Relaxed structures: Fm-3m TiN(100) on P6/mmm SrAg5(10-10)

6 cells of TiN(100) on 2 of SrAg5(10-10), with [011] along [1-210]; the film is strained by +1.3% and −4.8% in the plane and +0.7% along its normal. The learned potential PET-MAD placed the film on the substrate, for up to three pairs of terminations. DFT then relaxed up to 6 Å on each side of the interface, with the rest of the substrate held and the rest of the film rigid, and the same atoms of each slab alone.

The strained slab of Fm-3m TiN(100) alone (36 N and 36 Ti atoms), relaxed in r2SCAN+rVV10:
72
Lattice="0 5.6969 0 -9.0961 0 0 0 0 24" pbc="T T F"
N -8.355 0.244 6.632
N -5.323 0.244 6.632
N -2.291 0.245 6.633
N -8.355 3.093 6.632
N -5.323 3.093 6.632
N -2.291 3.093 6.633
Ti -6.839 1.669 6.82
Ti -3.807 1.669 6.82
Ti -0.775 1.669 6.82
Ti -6.839 4.517 6.82
Ti -3.807 4.517 6.82
Ti -0.775 4.517 6.82
Ti -8.355 0.245 8.841
Ti -5.323 0.245 8.841
Ti -2.291 0.245 8.841
N -6.839 1.669 8.803
N -3.807 1.669 8.803
N -0.775 1.669 8.803
Ti -8.355 3.093 8.841
Ti -5.323 3.093 8.841
Ti -2.291 3.093 8.841
N -6.839 4.517 8.803
N -3.807 4.517 8.802
N -0.775 4.517 8.803
Ti -6.838 1.669 10.894
Ti -3.806 1.669 10.894
Ti -0.774 1.669 10.894
Ti -6.838 4.518 10.894
Ti -3.806 4.517 10.894
Ti -0.775 4.517 10.894
N -8.354 0.245 10.968
N -5.322 0.244 10.968
N -2.29 0.245 10.968
N -8.354 3.093 10.968
N -5.322 3.093 10.968
N -2.29 3.093 10.968
N -6.838 1.669 13.05
N -3.806 1.669 13.05
N -0.774 1.669 13.05
N -6.838 4.517 13.05
N -3.806 4.517 13.05
N -0.774 4.517 13.05
Ti -8.355 0.246 13.08
Ti -5.323 0.246 13.08
Ti -2.291 0.246 13.08
Ti -8.355 3.094 13.08
Ti -5.323 3.094 13.08
Ti -2.291 3.094 13.08
N -8.355 0.244 15.191
N -5.323 0.244 15.191
N -2.291 0.244 15.191
Ti -6.841 1.668 15.17
Ti -3.809 1.668 15.17
Ti -0.777 1.668 15.17
N -8.355 3.092 15.191
N -5.323 3.092 15.191
N -2.291 3.092 15.191
Ti -6.841 4.517 15.17
Ti -3.809 4.517 15.17
Ti -0.777 4.517 15.17
Ti -8.355 0.244 17.188
Ti -5.323 0.244 17.188
Ti -2.291 0.244 17.188
Ti -8.355 3.092 17.188
Ti -5.323 3.092 17.188
Ti -2.291 3.092 17.188
N -6.838 1.669 17.388
N -3.806 1.669 17.388
N -0.773 1.669 17.388
N -6.838 4.518 17.388
N -3.806 4.518 17.388
N -0.773 4.518 17.388

The interface (30 Ag, 36 N, 6 Sr and 36 Ti atoms), relaxed in r2SCAN+rVV10:
108
Lattice="0 5.6969 0 -9.0961 0 0 0 0 40.32" pbc="T T F"
Ag -4.553 0.001 7.042
Ag -0.005 0.001 7.042
Ag -6.826 1.386 7.777
Ag -2.278 1.386 7.777
Ag -6.826 4.315 7.777
Ag -2.278 4.315 7.777
Ag -4.552 2.851 8.393
Ag -0.004 2.851 8.393
Sr -4.551 0.001 10.159
Sr -0.003 0.001 10.159
Ag -6.823 2.85 10.157
Ag -2.275 2.85 10.157
Ag -4.548 2.848 11.779
Ag 0 2.848 11.779
Ag -6.822 1.424 12.601
Ag -2.274 1.424 12.601
Ag -6.822 4.273 12.601
Ag -2.274 4.273 12.601
Ag -4.548 0 13.423
Ag 0 0 13.423
Ag -6.822 0 15.068
Ag -2.274 0 15.068
Sr -4.548 2.848 15.068
Sr 0 2.848 15.068
Ag -4.533 5.692 16.671
Ag -0.011 5.691 16.672
Ag -6.819 1.42 17.51
Ag -6.819 4.257 17.508
Ag -2.27 1.403 17.597
Ag -2.271 4.273 17.594
Ag -4.527 2.835 18.341
Ag -0.013 2.836 18.341
Sr -8.939 5.679 19.839
Sr -4.684 5.679 19.837
Ag -6.816 2.83 19.972
Ag -2.269 2.835 20.098
N -8.337 5.659 22.451
N -5.258 5.659 22.45
N -2.248 5.659 22.53
Ti -6.797 1.405 22.65
N -8.331 2.809 22.623
N -5.263 2.809 22.623
N -2.248 2.809 22.602
Ti -6.797 4.215 22.647
Ti -3.747 1.405 22.738
Ti -0.75 1.405 22.742
Ti -3.749 4.215 22.734
Ti -0.749 4.214 22.737
N -6.796 1.382 24.686
N -3.767 1.384 24.724
N -0.73 1.384 24.726
N -6.796 4.237 24.685
N -3.767 4.235 24.723
N -0.73 4.235 24.724
Ti -8.305 5.657 24.731
Ti -5.288 5.657 24.73
Ti -8.298 2.81 24.751
Ti -5.295 2.81 24.75
Ti -2.249 2.81 24.782
Ti -2.249 5.657 24.768
Ti -6.797 1.381 26.812
Ti -3.769 1.381 26.818
Ti -0.729 1.381 26.819
Ti -6.797 4.237 26.813
Ti -3.769 4.236 26.818
Ti -0.729 4.236 26.819
N -8.31 2.809 26.877
N -5.283 2.809 26.876
N -2.249 2.809 26.884
N -8.31 5.657 26.872
N -5.283 5.657 26.872
N -2.249 5.657 26.883
N -6.795 1.383 28.961
N -3.763 1.383 28.961
N -0.731 1.383 28.961
Ti -8.313 2.809 28.992
Ti -5.28 2.809 28.992
Ti -2.248 2.809 28.992
N -6.795 4.231 28.961
N -3.763 4.231 28.961
N -0.731 4.231 28.961
Ti -8.313 5.657 28.992
Ti -5.28 5.657 28.992
Ti -2.248 5.657 28.992
Ti -6.798 1.383 31.081
Ti -3.766 1.383 31.081
Ti -0.734 1.383 31.081
N -8.312 2.807 31.102
N -5.28 2.807 31.102
N -2.248 2.807 31.102
Ti -6.798 4.231 31.081
Ti -3.766 4.231 31.081
Ti -0.734 4.231 31.081
N -8.312 5.655 31.102
N -5.28 5.655 31.102
N -2.248 5.655 31.102
Ti -8.312 2.807 33.099
Ti -5.28 2.807 33.099
Ti -2.248 2.807 33.099
Ti -8.312 5.655 33.099
Ti -5.28 5.655 33.099
Ti -2.248 5.655 33.099
N -6.795 1.384 33.299
N -3.763 1.384 33.299
N -0.731 1.384 33.299
N -6.795 4.232 33.299
N -3.763 4.232 33.299
N -0.731 4.232 33.299
